Relaxed structures: In0.6875Ga0.3125As/In0.75Ga0.25As0.5P0.5 on In0.75Al0.25As(001)

Each layer is strained to the substrate's lattice, and an alloy is one quasirandom cell.

Bulk In0.75Ga0.25As0.5P0.5, strained in its (001) plane (8 As, 4 Ga, 12 In and 8 P atoms), relaxed in r2SCAN+rVV10:
32
Lattice="8.4584 0 0 0 8.4584 0 0 0 11.5158" pbc="T T T"
In 8.434 0.061 0.689
In 8.381 4.158 0.737
Ga 4.252 0.027 0.765
In 4.291 4.209 0.805
As 2.2 0.017 2.125
As 6.256 0.111 2.219
As 2.097 4.218 2.206
P 6.345 4.109 2.3
In 6.337 6.309 3.628
In 2.161 2.1 3.719
Ga 6.299 2.151 3.682
In 2.126 6.365 3.678
P 8.344 2.117 4.957
P 8.445 6.339 5.044
P 4.342 2.131 5.135
As 4.25 6.333 5.224
In 8.39 0.02 6.404
In 8.441 4.206 6.449
Ga 4.305 0.074 6.451
Ga 4.258 4.16 6.503
As 2.204 0.027 7.772
P 6.253 0.016 7.81
P 2.222 4.2 7.797
P 6.244 4.214 7.833
In 6.284 6.357 9.241
In 2.123 2.145 9.318
In 6.328 2.102 9.281
In 2.18 6.311 9.275
P 8.441 2.128 10.708
As 8.438 6.323 10.737
As 4.239 2.032 10.86
As 4.258 6.43 10.899

A superlattice of the two layers (36 As, 12 Ga, 36 In and 12 P atoms), relaxed in r2SCAN:
96
Lattice="8.4584 0 0 0 8.4584 0 0 0 35.0419" pbc="T T T"
Ga 4.266 0.071 0.734
In 4.25 4.158 0.724
In 8.437 4.196 0.656
In 8.426 0.031 0.754
As 2.23 0.044 2.154
As 6.229 0.032 2.216
As 2.098 4.198 2.193
As 6.362 4.208 2.232
In 2.162 6.348 3.69
In 6.305 6.342 3.714
In 2.147 2.12 3.771
In 6.313 2.126 3.796
As 0 6.358 5.184
As 0.007 2.11 5.277
As 4.238 6.245 5.31
As 4.223 2.225 5.38
Ga 4.243 4.262 6.782
In 8.44 4.267 6.77
In 4.246 8.438 6.764
In 8.436 8.429 6.767
As 2.218 4.332 8.189
As 6.34 0.001 8.334
As 6.236 4.235 8.268
As 2.113 8.361 8.255
In 2.146 2.128 9.638
Ga 2.151 6.339 9.627
Ga 6.31 6.342 9.637
Ga 6.303 2.12 9.65
As 0.004 6.306 10.909
As 8.359 2.15 11.005
As 4.228 6.426 11.019
As 4.319 2.028 11.116
In 4.246 4.257 12.522
Ga 4.246 8.427 12.487
In 8.451 8.428 12.455
In 8.438 4.259 12.552
As 2.21 8.435 13.902
As 6.255 8.419 13.91
As 2.131 4.247 14.055
As 6.323 4.254 14.085
In 2.159 2.067 15.5
In 6.3 2.053 15.49
In 2.155 6.386 15.575
In 6.31 6.396 15.567
As 8.452 2.088 16.967
As 4.236 2.007 17.098
As 8.445 6.354 17.068
As 4.25 6.45 17.176
In 8.39 4.177 18.547
Ga 4.252 0.032 18.561
In 8.432 0.035 18.569
In 4.283 4.198 18.563
As 2.22 0.019 19.947
As 6.235 0.111 20.041
As 2.111 4.218 20
P 6.331 4.107 20.079
In 6.323 6.3 21.422
In 2.165 2.106 21.519
Ga 6.294 2.158 21.48
In 2.14 6.361 21.48
P 8.343 2.12 22.745
P 8.443 6.338 22.822
P 4.342 2.134 22.933
As 4.252 6.331 23.029
In 8.389 0.019 24.187
Ga 4.305 0.077 24.243
In 8.441 4.209 24.23
Ga 4.258 4.158 24.291
As 2.203 0.028 25.558
P 6.254 0.017 25.597
P 2.222 4.2 25.573
P 6.245 4.215 25.608
In 2.183 6.305 27.05
In 6.282 6.35 27.015
In 6.327 2.11 27.055
In 2.126 2.153 27.094
P 8.441 2.148 28.471
As 8.439 6.304 28.498
As 4.242 2.041 28.638
As 4.259 6.417 28.673
In 8.435 0.058 29.918
Ga 4.254 0.022 30.034
In 8.38 4.158 30.042
In 4.296 4.207 30.118
As 2.182 0.014 31.355
As 6.28 0.104 31.451
As 2.095 4.218 31.516
P 6.351 4.109 31.623
Ga 6.32 2.099 32.95
In 6.364 6.347 32.906
In 2.093 6.399 32.942
In 2.139 2.061 32.978
P 4.339 2.01 34.348
P 8.347 2.076 34.255
As 4.241 6.449 34.442
P 8.448 6.375 34.363
